Relaxed structures from a DFT study of the Σ11 (110) twist grain boundary in fcc Cu

They can include metastable forms and reference structures, such as a clean host or a free molecule. Learned potentials proposed many of the starting structures, and made any amorphous part.

The cleaved cell (Cu12), relaxed in r2SCAN:
12
Lattice="3.2343 -1.5247 0 1.0781 2.287 0 0 0 28.1702" pbc="T T F"
Cu 2.157 0.381 7.217
Cu 0.001 0 8.351
Cu 2.157 0.381 9.672
Cu 0.001 0 10.917
Cu 2.157 0.381 12.192
Cu 0.001 0 13.45
Cu 2.157 0.381 14.72
Cu 0.001 0 15.978
Cu 2.157 0.381 17.253
Cu 0.001 0 18.498
Cu 2.157 0.381 19.819
Cu 0.001 0 20.953
